Relaxed structures: amorphous Cu75W14Ni6Si5

A learned potential made each cell by melting and quenching, and DFT then relaxed it at 0 K.

A cell of the glass, with its volume free (Cu74Ni6Si5W14), relaxed in r2SCAN:
99
Lattice="10.7096 0 0 0 10.7096 0 0 0 10.7096" pbc="T T T"
Cu 2.768 1.569 0.001
Cu 3.383 8.246 0.03
Cu 4.362 10.613 0.088
Cu 5.308 2.175 0.249
Cu 0.348 5.663 0.161
Ni 1.414 3.497 0.276
Cu 5.722 6.904 0.288
Cu 2.852 5.709 0.765
Cu 6.649 0.325 1.346
Cu 1.298 7.742 1.263
W 7.777 8.262 1.447
Cu 5.134 9.015 1.476
W 9.542 3.961 1.642
Cu 5.196 4.928 1.644
W 10.472 9.827 1.68
Ni 2.581 10.027 1.688
Cu 6.946 3.098 1.789
Cu 3.455 3.276 1.812
W 9.754 6.793 2.038
W 9.118 1.379 2.063
W 1.333 1.73 2.227
Cu 7.495 5.497 2.335
Cu 3.323 7.445 2.441
Cu 4.228 0.997 2.454
W 1.188 4.591 2.521
Cu 5.668 7.108 2.784
Ni 8.454 9.944 3.259
Si 1.553 9.05 3.39
Si 6.284 9.533 3.377
Cu 6.748 1.268 3.542
Cu 3.567 5.261 3.462
Cu 5.224 3.208 3.676
Cu 1.182 6.804 3.731
Cu 3.978 9.368 3.726
W 10.443 2.838 3.919
Ni 0.051 0.169 3.991
Cu 7.847 3.528 4.032
Cu 7.848 7.367 4.044
Cu 9.611 5.39 4.114
Cu 10.101 8.438 4.146
Cu 6.072 5.386 4.35
W 2.756 2.75 4.361
Cu 2.367 0.264 4.501
Si 8.811 0.998 4.753
Cu 4.852 0.685 4.873
Cu 3.17 7.239 5.056
Cu 5.574 8.025 5.062
W 1.319 4.609 5.158
Ni 7.147 10.122 5.373
Cu 1.412 8.916 5.725
Cu 4.116 5.021 5.79
Cu 7.04 1.728 6.032
Cu 0.075 6.866 5.961
Cu 0.775 1.802 6.059
Cu 8.697 8.345 6.108
Cu 4.872 2.725 6.234
Cu 9.09 2.999 6.155
Cu 3.909 9.481 6.233
Cu 6.804 4.132 6.315
Cu 6.937 6.509 6.331
Cu 9.937 10.395 6.347
Cu 9.043 5.352 6.434
Cu 3.113 1.16 6.614
Cu 2.704 3.538 7.104
Cu 4.594 7.064 7.089
Cu 2.179 6.189 7.154
Cu 5.478 0.341 7.304
Cu 6.498 8.718 7.262
Cu 0.223 3.848 7.435
Cu 1.329 10.529 7.537
Cu 0.121 8.401 7.817
Cu 7.895 10.659 7.751
Cu 2.695 8.443 7.97
Cu 4.991 4.466 8.068
Cu 8.533 7.184 8.115
Cu 9.325 1.913 8.324
Cu 6.667 2.442 8.329
Cu 8.061 4.439 8.438
Cu 10.493 5.987 8.439
Cu 1.489 2.023 8.621
Cu 4.234 2.172 8.677
Cu 6.351 6.422 8.722
Cu 3.41 10.642 8.674
Si 9.949 10.351 8.824
Cu 4.942 8.735 9.043
Cu 1.892 4.755 9.056
Cu 3.877 6.31 9.285
Cu 6.366 0.28 9.59
Cu 1.556 7.23 9.564
Cu 9.989 3.842 9.715
Cu 7.28 8.617 9.66
Si 3.821 3.94 10.241
Cu 6.335 4.355 10.246
W 9.88 8.153 10.309
W 1.33 10.025 10.282
Cu 7.987 2.297 10.437
W 8.365 6.08 10.572
W 10.634 1.467 10.666
Ni 8.561 10.487 10.652

A cell of the glass, with its volume free (Cu76Ni6Si5W14), relaxed in r2SCAN:
101
Lattice="10.7622 0 0 0 10.7622 0 0 0 10.7622" pbc="T T T"
Cu 4.205 7.703 0.033
Cu 3.504 1.221 0.204
Cu 5.046 10.148 0.392
Cu 10.533 2.445 0.451
Cu 2.022 3.129 0.476
Cu 6.811 4.534 0.827
Cu 9.053 5.515 0.91
W 9.662 0.089 1.02
Cu 4.404 3.549 0.981
Cu 5.999 1.77 1.43
W 9.266 8.37 1.437
Cu 7.27 9.988 1.359
Cu 1.448 0.755 1.456
Cu 8.413 2.901 1.682
Cu 7.119 6.831 1.683
Cu 4.721 5.811 1.825
Cu 0.247 6.464 1.989
Cu 2.826 7.448 2.026
Cu 2.202 5.044 2.225
Cu 5.205 8.26 2.207
Cu 3.315 10.008 2.232
Cu 10.507 4.033 2.28
W 0.838 9.056 2.33
Cu 3.772 1.6 2.64
Cu 1.703 2.76 2.943
Cu 5.642 10.582 2.879
Si 10.155 1.645 3.022
Cu 6.363 3.803 2.982
Cu 7.82 0.985 3.096
Si 4.019 3.851 3.346
Cu 8.344 5.383 3.275
Cu 7.482 8.64 3.436
Ni 9.643 10.036 3.49
Cu 6.098 6.228 3.786
Cu 9.733 7.565 3.871
W 1.382 0.303 4.093
Cu 1.379 6.95 4.094
Cu 3.767 6.436 4.171
Cu 8.682 3.12 4.292
Cu 10.517 5.231 4.321
Cu 2.969 8.75 4.315
Cu 5.523 2.05 4.396
Si 4.156 0.062 4.535
Cu 5.357 8.518 4.639
Cu 2.137 4.555 4.679
Cu 0.386 2.86 4.994
Cu 6.801 10.598 5.037
Cu 3.05 2.128 5.185
Cu 6.715 4.274 5.342
Cu 7.726 6.895 5.369
W 9.54 0.751 5.51
W 0.684 9.111 5.501
Cu 4.372 4.451 5.561
Cu 8.69 9.017 5.616
Si 7.185 2 6.013
Ni 8.858 4.969 6.056
Cu 5.543 6.48 6.225
Cu 10.134 6.988 6.248
Ni 2.903 10.432 6.25
Cu 2.357 6.525 6.364
Cu 0.577 4.805 6.557
Cu 3.964 8.351 6.691
Cu 6.458 8.822 6.753
Cu 5.244 0.398 6.907
W 0.889 1.01 6.901
W 9.349 2.863 7.102
Cu 2.583 3.546 7.071
Cu 5.081 2.951 7.329
Ni 7.947 10.734 7.273
W 10.168 9.686 7.644
W 7.113 4.746 7.934
Cu 4.176 5.363 7.862
Cu 8.279 7.652 7.923
Cu 3.125 1.294 8.112
Cu 0.691 7.459 8.182
Ni 1.804 9.626 8.194
Ni 7.161 1.994 8.26
W 9.665 5.301 8.447
Cu 5.627 7.404 8.54
W 0.598 3.057 8.744
Cu 1.777 5.352 8.666
Cu 3.048 7.455 8.751
Cu 4.116 9.729 8.779
Cu 6.452 9.935 8.925
W 9.596 1.094 9.096
Cu 5.184 1.157 9.337
Cu 3.551 3.419 9.361
Cu 1.357 0.781 9.771
Si 5.949 3.252 9.81
W 8.551 3.5 9.819
Cu 8.55 9.419 9.817
Cu 7.603 6.29 9.903
Cu 9.838 7.281 9.983
Cu 5.258 5.531 10.052
Cu 0.234 9.385 10.163
Cu 7.46 1.003 10.507
Cu 0.424 4.939 10.726
Cu 2.97 5.468 10.738
Cu 1.43 7.321 10.721
Cu 6.534 8.249 10.659
Cu 2.578 9.543 10.733

A cell of the glass, with its volume free (Cu76Ni6Si5W14), relaxed in r2SCAN:
101
Lattice="10.766 0 0 0 10.766 0 0 0 10.766" pbc="T T T"
Cu 3.58 5.479 0.039
Cu 0 0.52 0.14
Cu 3.769 8.154 0.116
Cu 1.771 9.456 0.111
Cu 1.358 2.668 0.484
Cu 7.494 3.348 0.739
Cu 10.164 8.842 0.69
Cu 4.366 10.48 0.795
Cu 3.757 2.301 0.965
Cu 9.745 4.436 0.989
W 7.602 9.628 1.287
Cu 6.092 1.354 1.458
Cu 1.548 4.818 1.466
Ni 5.998 5.213 1.612
Cu 1.949 0.557 1.709
Cu 8.619 1.437 1.833
Cu 0.012 6.685 1.764
W 5.762 7.944 1.793
W 8.065 6.528 1.894
Cu 2.615 7.046 2.006
Cu 0.015 2.584 2.34
Si 3.873 5.08 2.427
Cu 10.411 10.658 2.382
Cu 1.165 8.892 2.485
Cu 3.579 9.24 2.705
Cu 5.318 3.199 2.812
Cu 2.488 2.926 2.946
Cu 3.951 0.995 2.993
Cu 7.928 3.979 2.982
Cu 9.498 8.393 2.992
Cu 5.861 10.33 3.177
Cu 10.208 4.79 3.306
Cu 8.339 10.395 3.679
Cu 1.767 5.191 3.817
Cu 7.283 8.273 3.831
Cu 7.305 1.766 3.926
Cu 5.924 6.124 3.856
Cu 1.637 0.571 4.085
Cu 9.924 1.366 4.122
Cu 3.57 6.687 4.228
Cu 0.314 7.106 4.177
Cu 2.213 8.69 4.629
Cu 0.822 3.151 4.694
W 8.393 5.955 4.68
Cu 5.021 8.451 4.656
Cu 3.863 4.161 4.771
Cu 10.745 9.765 4.784
Cu 5.121 1.862 4.892
Cu 6.391 3.965 4.931
Cu 3.891 10.471 5.063
Cu 6.472 10.335 5.548
Cu 2.855 2.004 5.579
W 8.991 3.156 5.611
Ni 9.091 8.225 5.59
Cu 8.691 0.285 5.918
W 10.49 5.211 5.968
Si 2.279 5.824 6.044
Cu 6.778 7.421 6.002
Cu 4.959 5.753 6.351
W 0.331 1.46 6.499
Cu 0.73 7.854 6.469
Cu 6.862 2.073 6.555
Cu 3.417 7.826 6.555
Cu 2.041 10.142 6.623
Cu 4.787 0.746 7.068
Cu 4.587 3.25 7.087
W 7.509 4.796 7.08
Cu 1.743 3.738 7.226
Cu 10.28 9.802 7.2
Cu 5.334 9.112 7.273
W 7.922 9.046 7.69
W 9.098 6.716 7.767
Cu 2.718 1.454 7.894
W 9.101 1.593 8.029
Ni 6.822 0.357 8.238
Cu 0.847 6.194 8.183
W 9.743 4.142 8.299
Cu 3.158 5.573 8.271
Ni 6.557 6.967 8.264
Cu 2.166 8.278 8.57
Cu 5.388 4.911 8.742
Si 4.447 7.492 8.773
Cu 0.976 10.604 8.812
Cu 6.99 2.941 8.95
Cu 0.718 2.268 8.995
Cu 3.72 10.061 8.959
Cu 10.575 8.386 9.138
Cu 3.284 3.309 9.386
Cu 5.005 1.374 9.636
Ni 8.9 10.26 9.629
Cu 1.242 4.573 9.821
Cu 7.758 5.174 9.863
W 6.149 9.291 9.925
Si 2.58 0.972 10.195
Cu 10.074 6.139 10.195
W 8.114 7.749 10.24
Si 7.454 1.027 10.386
Cu 9.487 2.467 10.464
Ni 5.788 6.657 10.513
Cu 1.548 6.964 10.565
Cu 5.329 3.68 10.721

A cell of the glass, with its volume free (Cu74Ni6Si5W14), relaxed in r2SCAN:
99
Lattice="10.712 0 0 0 10.712 0 0 0 10.712" pbc="T T T"
Cu 2.355 8.659 0.523
Cu 8.622 9.402 0.52
W 1.962 4.045 0.554
Cu 7.468 0.969 0.656
Cu 6.676 3.215 0.659
Cu 7.578 5.431 0.806
Cu 10.039 4.86 0.943
Cu 5.118 5.602 0.963
Cu 0.635 1.739 1.143
Cu 9.31 7.171 1.193
Cu 2.783 0.191 1.274
Cu 4.407 3.145 1.321
Cu 9.13 2.675 1.353
Cu 1.155 6.642 1.432
Cu 6.667 7.795 1.399
Si 0.232 9.091 1.479
Cu 4.7 9.351 1.762
Cu 5.342 1.018 1.905
Cu 9.523 0.314 2.027
Cu 3.555 7.212 1.974
Cu 7.067 10.001 2.39
Cu 2.526 2.352 2.574
Si 0.543 3.938 2.638
Cu 3.44 4.904 2.607
Cu 6.272 4.366 2.771
Cu 7.422 2.005 2.989
Cu 7.898 6.431 3.05
Ni 1.887 8.727 2.983
Cu 1.087 0.213 3.056
Cu 8.821 4.169 3.235
Cu 9.307 8.642 3.187
Cu 5.477 6.689 3.349
Cu 10.479 6.123 3.391
Cu 3.712 0.193 3.532
Cu 10.318 2.119 3.641
Cu 4.696 2.489 3.905
Cu 2.293 6.606 4.033
Cu 4.087 8.523 4.088
Cu 8.497 0.024 4.183
Cu 6.089 0.504 4.43
Cu 1.991 4.138 4.384
Cu 6.947 8.52 4.366
Cu 4.717 4.784 4.676
Ni 2.048 1.71 4.814
Cu 6.928 3.533 4.908
Cu 0.52 8.181 5.03
Cu 8.995 7.079 5.078
Cu 2.254 9.99 5.173
Cu 0.078 0.383 5.283
Cu 6.935 5.88 5.289
Cu 8.7 2.006 5.415
Cu 9.08 4.648 5.625
Cu 0.567 5.756 5.728
Cu 5.297 9.489 5.948
Ni 4.117 0.939 5.958
Si 3.421 3.101 6.028
Cu 4.984 7.019 5.954
Cu 9.27 9.381 5.953
Cu 2.989 5.477 6.155
Cu 2.751 7.872 6.23
W 0.503 2.988 6.353
Cu 7.416 0.027 6.56
Cu 6.208 2.124 6.618
Cu 5.315 4.566 7.013
W 7.287 8.019 7.004
Si 3.383 9.881 7.316
Cu 8.41 3.153 7.444
W 0.75 9.504 7.434
W 1.963 1.238 7.523
W 9.765 7.271 7.472
W 9.912 1.014 7.618
Cu 7.634 5.479 7.687
Cu 10.239 4.787 7.831
Cu 1.496 6.61 7.836
Cu 5.429 0.218 8.051
Ni 4.194 2.354 8.052
W 2.224 4.084 8.178
Cu 5.099 8.51 8.239
Cu 4.029 6.283 8.251
W 8.77 9.587 8.644
Cu 6.363 3.351 8.799
Cu 7.484 1.234 8.854
Cu 2.641 8.331 8.938
W 0.348 2.839 9.466
Si 5.991 5.539 9.489
W 7.332 7.612 9.52
Cu 9.078 5.83 9.68
Cu 8.567 3.459 9.844
Ni 4.239 4.098 9.788
Cu 0.707 5.604 9.795
W 10.617 8.084 9.791
Cu 3.859 10.219 9.863
W 0.877 10.542 9.88
W 2.708 1.921 10.11
Ni 9.495 0.991 10.191
Cu 5.292 1.556 10.177
Cu 6.312 9.881 10.281
Cu 2.954 6.25 10.415
Cu 4.773 7.831 10.495

A cell of the glass, with its volume free (Cu76Ni6Si5W14), relaxed in r2SCAN:
101
Lattice="10.7722 0 0 0 10.7722 0 0 0 10.7722" pbc="T T T"
Ni 8.137 5.012 0.164
Cu 9.456 7.394 0.207
Si 3.658 8.538 0.322
W 6.654 2.839 0.434
Cu 3.823 4.342 0.464
Cu 9.964 3.548 0.645
Cu 0.426 5.767 0.579
Cu 1.173 8.123 0.599
Ni 8.427 1.117 0.728
Si 10.062 9.885 0.74
Cu 5.794 0.347 0.786
Cu 0.2 1.423 1.003
Cu 1.574 3.76 1.339
Cu 4.854 6.654 1.257
Cu 5.996 8.784 1.382
Cu 3.174 10.631 1.404
Cu 4.231 2.164 1.453
Cu 2.527 6.379 1.869
Cu 7.701 7.016 1.995
Cu 6.398 5.001 2.118
Cu 8.24 9.521 2.187
Cu 8.258 3.208 2.337
Cu 9.465 5.382 2.3
Cu 10.096 7.906 2.414
Cu 0.944 10.05 2.43
Cu 2.066 1.712 2.658
Cu 9.59 0.644 2.864
Cu 7.231 0.927 2.862
Cu 3.451 4.045 2.924
Cu 5.895 2.806 3.014
Cu 10.561 3.032 2.994
W 3.852 8.592 3.004
Cu 4.788 0.411 3.052
Cu 0.926 5.319 3.243
Cu 1.365 7.824 3.611
Cu 6.356 9.599 3.707
W 5.745 7.131 3.87
Cu 7.906 4.912 4.131
Cu 8.187 8.066 4.144
Ni 2.625 10.511 4.097
W 3.376 6.21 4.329
Cu 3.9 2.133 4.378
Cu 5.46 4.6 4.4
Cu 0.441 1.058 4.475
Cu 9.949 6.622 4.513
Cu 10.411 9.345 4.543
Cu 1.614 3.382 4.562
W 8.61 2.369 4.868
Cu 6.123 1.445 5.146
Cu 10.247 4.341 5.179
W 8.225 10.627 5.197
Cu 4.691 10.17 5.336
Ni 1.292 6.065 5.576
W 2.921 8.317 5.665
Cu 6.52 8.567 5.894
Cu 2.316 1.655 6.064
W 3.563 4.085 6.095
Cu 7.692 6.227 6.111
Cu 1.329 10.24 6.097
Cu 6.61 3.743 6.292
Cu 9.063 8.225 6.42
W 5.125 6.117 6.638
W 10.573 2.03 6.756
Cu 10.117 6.082 6.983
Si 0.709 8.088 7.002
Cu 10.028 10.302 7.099
W 8.057 1.467 7.18
Cu 4.847 2.023 7.159
Cu 8.874 4.012 7.235
W 1.19 4.224 7.313
Cu 5.993 10.606 7.333
Cu 3.436 10.729 7.348
W 2.776 6.472 7.606
Cu 4.543 8.638 7.568
Cu 6.75 7.726 8.036
Cu 8.044 9.692 8.18
Cu 2.689 2.323 8.333
Cu 1.244 0.383 8.376
Cu 7.131 5.403 8.461
Cu 6.527 3.113 8.618
W 4.298 4.464 8.553
Cu 8.926 7.157 8.717
Cu 2.321 8.72 8.92
Ni 0.695 6.754 8.995
Cu 10.519 9.012 9.234
Cu 9.951 4.914 9.278
Cu 9.677 0.562 9.383
Cu 0.363 2.626 9.384
Cu 4.848 7.004 9.362
Cu 6.983 0.807 9.492
Cu 8.681 2.797 9.508
Si 1.816 4.528 9.739
Cu 5.735 9.374 9.669
Cu 3.638 10.645 9.739
Cu 4.721 1.985 9.769
Ni 2.781 6.486 10.284
Cu 7.044 7.239 10.426
Si 5.912 5.139 10.501
Cu 8.001 9.508 10.55
Cu 1.356 10.421 10.612
Cu 2.39 1.927 10.703
